Relaxed structures: Fm-3m Ag(100) on P63mc BeO(11-20)

5 cells of Ag(100) on 2 of BeO(11-20), with [031] along [1-101]; the film is strained by +2.0% and −4.3% in the plane and +1.7% along its normal. The learned potential PET-MAD placed the film on the substrate, for up to three pairs of terminations. DFT then relaxed up to 6 Å on each side of the interface, with the rest of the substrate held and the rest of the film rigid, and the same atoms of each slab alone.

The interface (Ag30Be48O48), relaxed in r2SCAN+rVV10:
126
Lattice="4.3662 4.657 0 -4.3662 4.657 0 0 0 40.96" pbc="T T F"
O 0.573 3.904 6.754
O -1.61 5.413 6.754
O 2.757 5.413 6.754
O 0.573 8.561 6.754
Be -0.107 0.61 6.935
Be -2.291 4.052 6.935
Be 2.075 4.052 6.935
Be -0.107 5.266 6.935
O 0.538 1.551 8.05
O -1.646 3.108 8.049
Be 0.002 3.09 8.018
O 2.72 3.108 8.049
Be -2.18 6.227 8.018
O 0.538 6.208 8.05
Be 2.186 6.227 8.018
Be 0.002 7.746 8.018
Be -0.005 0.772 9.423
Be -2.188 3.886 9.424
O 0.533 3.877 9.408
Be 2.179 3.886 9.424
O -1.651 5.438 9.407
Be -0.004 5.429 9.423
O 2.716 5.438 9.407
O 0.533 8.534 9.408
O 0.533 1.552 10.745
O -1.65 3.105 10.745
Be 0 3.105 10.745
O 2.716 3.105 10.745
Be -2.183 6.209 10.745
O 0.533 6.209 10.745
Be 2.183 6.209 10.745
Be 0 7.762 10.745
Be 0 0.776 12.089
Be -2.183 3.881 12.089
O 0.533 3.881 12.089
Be 2.183 3.881 12.089
O -1.65 5.433 12.089
Be 0 5.433 12.089
O 2.716 5.433 12.089
O 0.533 8.538 12.089
O 0.533 1.552 13.434
O -1.65 3.105 13.434
Be 0 3.105 13.434
O 2.716 3.105 13.434
Be -2.183 6.209 13.434
O 0.533 6.209 13.434
Be 2.183 6.209 13.434
Be 0 7.762 13.434
Be 0 0.776 14.778
Be -2.183 3.881 14.778
O 0.533 3.881 14.778
Be 2.183 3.881 14.778
O -1.65 5.433 14.778
Be 0 5.433 14.778
O 2.716 5.433 14.778
O 0.533 8.538 14.778
O 0.533 1.552 16.122
O -1.65 3.105 16.122
Be 0 3.105 16.122
O 2.716 3.105 16.122
Be -2.183 6.209 16.122
O 0.533 6.209 16.122
Be 2.183 6.209 16.122
Be 0 7.762 16.122
Be -0.001 0.776 17.467
Be -2.184 3.881 17.467
O 0.533 3.882 17.466
Be 2.183 3.881 17.467
O -1.65 5.433 17.467
Be -0.001 5.434 17.467
O 2.716 5.433 17.466
O 0.533 8.538 17.468
O 0.531 1.549 18.806
O -1.652 3.11 18.808
Be -0.003 3.103 18.793
O 2.714 3.11 18.808
Be -2.187 6.213 18.796
O 0.531 6.207 18.808
Be 2.18 6.213 18.794
Be -0.004 7.761 18.798
Be 0 0.766 20.197
Be -2.188 3.897 20.196
O 0.534 3.887 20.167
Be 2.185 3.894 20.195
O -1.65 5.435 20.173
Be -0.002 5.423 20.194
O 2.719 5.432 20.169
O 0.534 8.539 20.176
Be -0.101 2.976 21.308
Be 2.091 6.346 21.314
Be -2.284 6.355 21.32
Be -0.091 7.619 21.33
O 0.563 1.595 21.448
O -1.622 3.077 21.454
O 2.758 3.078 21.454
O 0.574 6.23 21.458
Ag -2.633 3.372 24.034
Ag 3.449 4.257 24.037
Ag 0.827 5.183 24.019
Ag -0.023 2.374 24.102
Ag -1.773 6.114 24.134
Ag 1.716 3.345 26.106
Ag -0.896 4.257 26.105
Ag -3.539 5.171 26.11
Ag 2.571 6.116 26.089
Ag -0.014 7.072 26.097
Ag -0.035 2.393 28.169
Ag -2.649 3.332 28.18
Ag 3.455 4.261 28.185
Ag 0.837 5.198 28.183
Ag -1.78 6.128 28.161
Ag 1.712 3.332 30.243
Ag -0.908 4.263 30.243
Ag -3.528 5.194 30.243
Ag 2.585 6.126 30.243
Ag -0.035 7.057 30.243
Ag -0.038 2.399 32.324
Ag -2.657 3.33 32.324
Ag 3.455 4.262 32.324
Ag 0.836 5.193 32.324
Ag -1.784 6.124 32.324
Ag 1.708 3.332 34.369
Ag -0.912 4.263 34.369
Ag -3.532 5.194 34.369
Ag 2.581 6.126 34.369
Ag -0.038 7.057 34.369

The strained slab of Fm-3m Ag(100) alone (Ag30), relaxed in r2SCAN+rVV10:
30
Lattice="4.3662 4.657 0 -4.3662 4.657 0 0 0 24" pbc="T T F"
Ag -0.07 2.432 6.835
Ag -2.69 3.363 6.835
Ag 3.423 4.295 6.835
Ag 0.803 5.226 6.835
Ag -1.817 6.157 6.835
Ag 1.677 3.362 8.88
Ag -0.943 4.294 8.88
Ag -3.563 5.225 8.88
Ag 2.55 6.157 8.88
Ag -0.07 7.088 8.88
Ag -0.069 2.43 10.961
Ag -2.689 3.362 10.961
Ag 3.424 4.293 10.961
Ag 0.804 5.225 10.961
Ag -1.816 6.156 10.961
Ag 1.679 3.362 13.039
Ag -0.941 4.293 13.039
Ag -3.561 5.225 13.039
Ag 2.552 6.156 13.039
Ag -0.068 7.087 13.039
Ag -0.071 2.429 15.121
Ag -2.69 3.361 15.121
Ag 3.422 4.292 15.121
Ag 0.803 5.223 15.121
Ag -1.817 6.155 15.121
Ag 1.675 3.362 17.165
Ag -0.945 4.293 17.165
Ag -3.565 5.225 17.165
Ag 2.548 6.156 17.165
Ag -0.071 7.088 17.165
